Relaxed structures: P63/mmc Mg(0001) on Fm-3m LiBr(100)

14 cells of Mg(0001) on 8 of LiBr(100), with [1-100] along [001]; the film is strained by +0.0% and −1.0% in the plane and +0.4% along its normal. The learned potential PET-MAD placed the film on the substrate, for up to three pairs of terminations. DFT then relaxed up to 6 Å on each side of the interface, with the rest of the substrate held and the rest of the film rigid, and the same atoms of each slab alone.

The interface (Br56Li56Mg70), relaxed in r2SCAN+rVV10:
182
Lattice="3.8478 3.8478 0 -15.3912 15.3912 0 0 0 44.8" pbc="T T F"
Br -1.922 5.768 7.264
Br 1.925 5.768 7.264
Br -5.77 9.615 7.264
Br -1.922 9.615 7.264
Br -9.618 13.463 7.264
Br -5.77 13.463 7.264
Br -13.466 17.311 7.264
Br -9.618 17.311 7.264
Li 0.002 0.001 7.499
Li -3.846 3.849 7.499
Li 0.002 3.849 7.499
Li -7.694 7.697 7.499
Li -3.846 7.697 7.499
Li -11.541 11.545 7.499
Li -7.694 11.545 7.499
Li -11.541 15.393 7.499
Li -1.912 1.931 9.977
Li -5.76 5.779 9.977
Li -1.912 5.779 9.977
Li -9.608 9.627 9.977
Li -5.76 9.627 9.977
Li -13.455 13.474 9.977
Li -9.608 13.474 9.977
Li -13.455 17.322 9.977
Br 0.002 3.845 10.061
Br -3.846 7.692 10.061
Br 0.002 7.692 10.061
Br -7.694 11.54 10.061
Br -3.846 11.54 10.061
Br -11.542 15.388 10.061
Br -7.694 15.388 10.061
Br -11.542 19.236 10.061
Li 0 0 12.744
Br -1.924 1.924 12.744
Br 1.924 1.924 12.744
Li -3.848 3.848 12.744
Li 0 3.848 12.744
Br -5.772 5.772 12.744
Br -1.924 5.772 12.744
Li -7.696 7.696 12.744
Li -3.848 7.696 12.744
Br -9.62 9.62 12.744
Br -5.772 9.62 12.744
Li -11.543 11.543 12.744
Li -7.696 11.543 12.744
Br -13.467 13.467 12.744
Br -9.62 13.467 12.744
Li -11.543 15.391 12.744
Br 0 0 15.465
Li -1.924 1.924 15.465
Li 1.924 1.924 15.465
Br -3.848 3.848 15.465
Br 0 3.848 15.465
Li -5.772 5.772 15.465
Li -1.924 5.772 15.465
Br -7.696 7.696 15.465
Br -3.848 7.696 15.465
Li -9.619 9.62 15.465
Li -5.772 9.62 15.465
Br -11.543 11.543 15.465
Br -7.696 11.543 15.465
Li -13.467 13.467 15.465
Li -9.62 13.467 15.465
Br -11.543 15.391 15.465
Li 0 0 18.186
Br -1.924 1.924 18.186
Br 1.924 1.924 18.186
Li -3.848 3.848 18.186
Li 0 3.848 18.186
Br -5.772 5.772 18.186
Br -1.924 5.772 18.186
Li -7.696 7.696 18.186
Li -3.848 7.696 18.186
Br -9.619 9.62 18.186
Br -5.772 9.62 18.186
Li -11.543 11.543 18.186
Li -7.696 11.543 18.186
Br -13.467 13.467 18.186
Br -9.62 13.467 18.186
Li -11.543 15.391 18.186
Br 0.005 0.003 20.873
Li -1.923 1.928 20.944
Br -3.846 3.849 20.878
Br 0.002 3.851 20.873
Li -5.769 5.77 20.946
Li -1.922 5.773 20.932
Br -7.694 7.697 20.874
Br -3.846 7.695 20.873
Li -9.614 9.619 20.934
Li -5.773 9.623 20.939
Br -11.54 11.546 20.872
Br -7.693 11.545 20.876
Li -13.464 13.474 20.933
Li -9.616 13.47 20.947
Br -11.539 15.395 20.876
Li -13.46 17.316 20.94
Li -3.846 3.849 23.524
Li 0.002 3.852 23.501
Li -7.697 7.7 23.508
Li -3.848 7.695 23.5
Li -11.54 11.547 23.497
Li -7.69 11.544 23.517
Li -15.383 15.394 23.506
Li -11.539 15.4 23.519
Br -1.921 1.929 23.606
Br -5.769 5.771 23.608
Br -1.92 5.774 23.625
Br -9.613 9.621 23.619
Br -5.772 9.624 23.612
Br -13.462 13.476 23.621
Br -9.616 13.471 23.606
Br -13.459 17.318 23.61
Mg -1.826 5.818 27.084
Mg -9.248 9.392 27.109
Mg -6.222 10.211 27.146
Mg -13.641 13.785 27.101
Mg -2.652 2.79 27.194
Mg -4.853 4.989 27.203
Mg -8.425 12.406 27.246
Mg -10.627 14.608 27.237
Mg -12.822 16.811 27.156
Mg -0.456 0.585 27.278
Mg 0.363 3.612 27.296
Mg -7.057 7.187 27.272
Mg -4.031 8.005 27.3
Mg -11.454 11.58 27.305
Mg -3.088 4.554 29.84
Mg -7.497 8.954 29.848
Mg -6.658 11.968 29.843
Mg -14.079 15.535 29.849
Mg -11.063 16.375 29.842
Mg -0.912 2.339 29.877
Mg 2.122 3.158 29.873
Mg -0.082 5.379 29.855
Mg -5.304 6.731 29.878
Mg -2.264 7.559 29.857
Mg -4.485 9.765 29.872
Mg -9.69 11.129 29.866
Mg -11.904 13.344 29.864
Mg -8.88 14.153 29.879
Mg -0.456 0.59 32.47
Mg -2.655 2.789 32.47
Mg 0.368 3.614 32.47
Mg -4.854 4.988 32.47
Mg -1.83 5.812 32.47
Mg -7.052 7.186 32.47
Mg -4.029 8.011 32.47
Mg -9.251 9.385 32.47
Mg -6.228 10.21 32.47
Mg -11.45 11.584 32.47
Mg -8.426 12.409 32.47
Mg -13.648 13.783 32.47
Mg -10.625 14.607 32.47
Mg -12.824 16.806 32.47
Mg -0.907 2.335 35.072
Mg 2.116 3.16 35.072
Mg -3.106 4.534 35.072
Mg -0.083 5.358 35.072
Mg -5.304 6.732 35.072
Mg -2.281 7.557 35.072
Mg -7.503 8.931 35.072
Mg -4.48 9.756 35.072
Mg -9.702 11.13 35.072
Mg -6.679 11.954 35.072
Mg -11.901 13.329 35.072
Mg -8.877 14.153 35.072
Mg -14.099 15.527 35.072
Mg -11.076 16.352 35.072
Mg -0.458 0.589 37.696
Mg -2.656 2.787 37.696
Mg 0.367 3.612 37.696
Mg -4.855 4.986 37.696
Mg -1.832 5.811 37.696
Mg -7.054 7.185 37.696
Mg -4.031 8.009 37.696
Mg -9.253 9.383 37.696
Mg -6.229 10.208 37.696
Mg -11.451 11.582 37.696
Mg -8.428 12.407 37.696
Mg -13.65 13.781 37.696
Mg -10.627 14.605 37.696
Mg -12.825 16.804 37.696

The strained slab of P63/mmc Mg(0001) alone (Mg70), relaxed in r2SCAN+rVV10:
70
Lattice="3.8478 3.8478 0 -15.3912 15.3912 0 0 0 24" pbc="T T F"
Mg -0.451 0.597 6.779
Mg -2.65 2.795 6.777
Mg 0.373 3.619 6.781
Mg -4.848 4.994 6.776
Mg -1.824 5.819 6.778
Mg -7.047 7.192 6.779
Mg -4.024 8.017 6.78
Mg -9.244 9.392 6.778
Mg -6.222 10.217 6.777
Mg -11.444 11.589 6.781
Mg -8.421 12.415 6.778
Mg -13.643 13.79 6.778
Mg -10.62 14.614 6.777
Mg -12.817 16.813 6.776
Mg -0.894 2.35 9.403
Mg 2.13 3.174 9.402
Mg -3.09 4.551 9.4
Mg -0.068 5.375 9.4
Mg -5.291 6.747 9.403
Mg -2.267 7.573 9.4
Mg -7.488 8.948 9.4
Mg -4.466 9.771 9.402
Mg -9.688 11.145 9.401
Mg -6.663 11.971 9.4
Mg -11.887 13.345 9.401
Mg -8.865 14.168 9.402
Mg -14.084 15.544 9.4
Mg -11.061 16.369 9.4
Mg -0.447 0.598 11.997
Mg -2.646 2.796 11.997
Mg 0.377 3.621 11.997
Mg -4.845 4.995 11.997
Mg -1.821 5.819 11.997
Mg -7.043 7.194 11.997
Mg -4.02 8.018 11.997
Mg -9.242 9.393 11.997
Mg -6.219 10.217 11.997
Mg -11.441 11.591 11.997
Mg -8.417 12.416 11.997
Mg -13.639 13.79 11.997
Mg -10.616 14.614 11.997
Mg -12.815 16.813 11.997
Mg -0.898 2.342 14.6
Mg 2.125 3.167 14.6
Mg -3.097 4.541 14.6
Mg -0.073 5.365 14.6
Mg -5.295 6.74 14.6
Mg -2.272 7.564 14.6
Mg -7.494 8.938 14.6
Mg -4.471 9.763 14.6
Mg -9.693 11.137 14.6
Mg -6.67 11.962 14.6
Mg -11.892 13.336 14.6
Mg -8.868 14.16 14.6
Mg -14.09 15.535 14.6
Mg -11.067 16.359 14.6
Mg -0.449 0.596 17.224
Mg -2.647 2.794 17.224
Mg 0.376 3.619 17.224
Mg -4.846 4.993 17.224
Mg -1.823 5.818 17.224
Mg -7.045 7.192 17.224
Mg -4.022 8.016 17.224
Mg -9.244 9.391 17.224
Mg -6.22 10.215 17.224
Mg -11.442 11.589 17.224
Mg -8.419 12.414 17.224
Mg -13.641 13.788 17.224
Mg -10.618 14.613 17.224
Mg -12.816 16.811 17.224
